Relaxed surfaces of Nb4CN3 (P3m1)

Miller indices refer to the conventional cell with roughly a = 3.0 Å, c = 11.2 Å. A slab's termination, or an adsorbate's site, needn't be the most stable one. Unless it was free, the lattice is the bulk crystal's, which may come from another functional.

A (01-13) slab (10 C, 30 N and 40 Nb atoms), relaxed in PBEsol with the first 26 atoms held:
80
Lattice="6.0551 0 0 -1.5138 13.2847 0 0 0 25.3447" pbc="T T F"
Nb 1.514 10.086 10.72
Nb 4.541 10.086 10.72
N 0 5.291 10.99
N 3.028 5.291 10.99
Nb 0 7.39 11.616
Nb 3.028 7.39 11.616
N 0 9.541 12.205
N 3.028 9.541 12.205
Nb 1.514 4.681 12.522
Nb 4.541 4.681 12.522
Nb 1.514 1.563 12.644
Nb 4.541 1.563 12.644
C 0 3.123 12.583
C 3.028 3.123 12.583
Nb 0 11.638 12.833
Nb 3.028 11.638 12.833
N 1.514 13.222 12.754
N 4.541 13.222 12.754
N 1.514 6.843 13.103
N 4.541 6.843 13.103
Nb 1.514 8.943 13.729
Nb 4.541 8.943 13.729
N 1.514 11.094 14.317
N 4.541 11.094 14.317
Nb 0 6.234 14.635
Nb 3.028 6.234 14.635
Nb -0.003 4.384 7.748
N 0 6.46 7.97
C 1.513 13.218 8.147
C 4.543 13.194 8.14
N 3.026 6.495 8.257
Nb 1.498 1.391 8.405
Nb 4.557 1.393 8.404
N 1.509 10.015 8.458
N 4.545 10.025 8.461
Nb 0.005 11.664 8.505
Nb 3.024 11.684 8.499
Nb 0 8.373 8.745
N 1.507 3.685 8.788
N 4.547 3.689 8.795
Nb 3.028 8.51 8.78
Nb 1.543 5.837 9.425
Nb 4.512 5.845 9.433
N 1.506 7.948 10.154
N 4.548 7.955 10.155
Nb 3.028 3.17 10.335
Nb 0 3.123 10.396
C 1.522 1.566 10.484
C 4.533 1.563 10.483
Nb 1.513 13.279 10.483
Nb 4.542 13.273 10.461
N -0.001 11.639 10.572
N 3.028 11.647 10.571
N 1.495 1.459 14.8
N 4.561 1.463 14.798
C 1.521 4.685 14.776
C 4.535 4.679 14.777
Nb 0.003 3.106 14.857
Nb 3.027 3.074 14.891
Nb 1.514 13.192 14.923
Nb 4.542 13.14 14.992
N 0.007 8.415 15.181
N 3.021 8.414 15.18
Nb -0.021 10.492 15.914
Nb 3.05 10.491 15.909
N 0.019 12.71 16.489
N 3.011 12.709 16.485
Nb 4.543 7.83 16.595
Nb 1.513 7.945 16.623
Nb 1.534 1.677 16.853
Nb 4.521 1.674 16.853
Nb 1.514 4.747 16.86
Nb 4.543 4.717 16.865
C 3.026 6.311 16.939
C 0.003 6.316 16.95
N 4.542 9.908 17.082
N -0.001 3.15 17.181
N 3.028 3.194 17.206
N 1.513 9.899 17.358
Nb 1.516 11.983 17.561

A (10-13) slab (10 C, 30 N and 40 Nb atoms), relaxed in PBEsol with the first 26 atoms held:
80
Lattice="6.0551 0 0 1.5138 13.2847 0 0 0 25.3447" pbc="T T F"
Nb 3.028 7.499 10.723
Nb 6.055 7.499 10.723
C 1.514 12.268 10.973
C 4.541 12.268 10.973
Nb 1.514 10.19 11.616
Nb 4.541 10.19 11.616
N 1.514 8.047 12.21
N 4.541 8.047 12.21
Nb 3.028 12.791 12.443
Nb 6.055 12.791 12.443
N 3.028 1.151 12.566
N 6.055 1.151 12.566
Nb 1.514 2.733 12.644
Nb 4.541 2.733 12.644
N 3.028 4.367 12.76
N 6.055 4.367 12.76
Nb 1.514 5.946 12.836
Nb 4.541 5.946 12.836
C 3.028 10.715 13.086
C 6.055 10.715 13.086
Nb 3.028 8.638 13.729
Nb 6.055 8.638 13.729
N 3.028 6.494 14.323
N 6.055 6.494 14.323
Nb 1.514 11.239 14.556
Nb 4.541 11.239 14.556
Nb 1.512 13.204 7.63
N 1.512 11.135 7.956
N 3.023 4.37 8.091
N 6.055 4.441 8.127
N 4.539 10.989 8.224
Nb 1.483 2.932 8.492
Nb 4.569 2.932 8.493
Nb 1.538 5.885 8.542
Nb 4.51 5.865 8.543
N 3.022 7.499 8.459
N 6.055 7.487 8.487
C 1.511 0.646 8.749
Nb 4.543 9.049 8.746
Nb 1.51 9.178 8.718
C 4.54 0.645 8.75
Nb 3.061 11.772 9.395
Nb 6.02 11.772 9.396
N 3.011 9.614 10.136
N 6.07 9.616 10.14
Nb 3.026 1.029 10.279
Nb 6.053 1.108 10.371
N 1.532 2.719 10.517
N 4.521 2.727 10.519
Nb 3.021 4.338 10.456
Nb 6.059 4.31 10.466
N 1.504 5.939 10.607
N 4.55 5.931 10.608
N 3.037 12.854 14.733
N 6.044 12.875 14.729
Nb 3.012 1.184 14.819
Nb 6.072 1.164 14.818
N 1.496 2.816 14.761
N 4.557 2.796 14.759
Nb 3.029 4.382 14.907
Nb 6.055 4.447 14.982
C 1.521 9.127 15.199
C 4.536 9.127 15.197
Nb 1.469 7.055 15.955
Nb 4.59 7.054 15.951
N 1.541 4.821 16.49
N 4.52 4.82 16.485
Nb 3.03 9.546 16.622
Nb 6.053 9.66 16.588
Nb 1.533 2.528 16.784
Nb 4.521 2.526 16.782
Nb 3.013 12.826 16.77
Nb 6.073 12.851 16.762
N 1.516 11.297 16.913
N 4.542 11.309 16.897
N 3.025 1.03 17.157
N 6.059 1.074 17.188
C 6.055 7.679 17.192
C 3.029 7.582 17.396
Nb 3.032 5.481 17.617
